Relaxed crystal structures

UTi4N4 (I4/m), relaxed in r2SCAN:
{"group": "I4/m", "cell": {"a": 8.215, "c": 3.111}, "sites": [["U", "2a", 0, 0, 0], ["Ti", "8h", 0.1694, 0.3705, 0], ["N", "8h", 0.2796, 0.5987, 0]]}

UTi4N4 (I4/m), relaxed in r2SCAN:
{"group": "I4/m", "cell": {"a": 7.054, "c": 4.233}, "sites": [["U", "2a", 0, 0, 0], ["Ti", "8h", 0.3995, 0.1831, 0], ["N", "8h", 0.1039, 0.3126, 0]]}

Ti2CoNi (P4/mmm), relaxed in PBEsol:
{"group": "P4/mmm", "cell": {"a": 2.926, "c": 6.025}, "sites": [["Ti", "2g", 0, 0, 0.2473], ["Co", "1c", 0.5, 0.5, 0], ["Ni", "1d", 0.5, 0.5, 0.5]]}
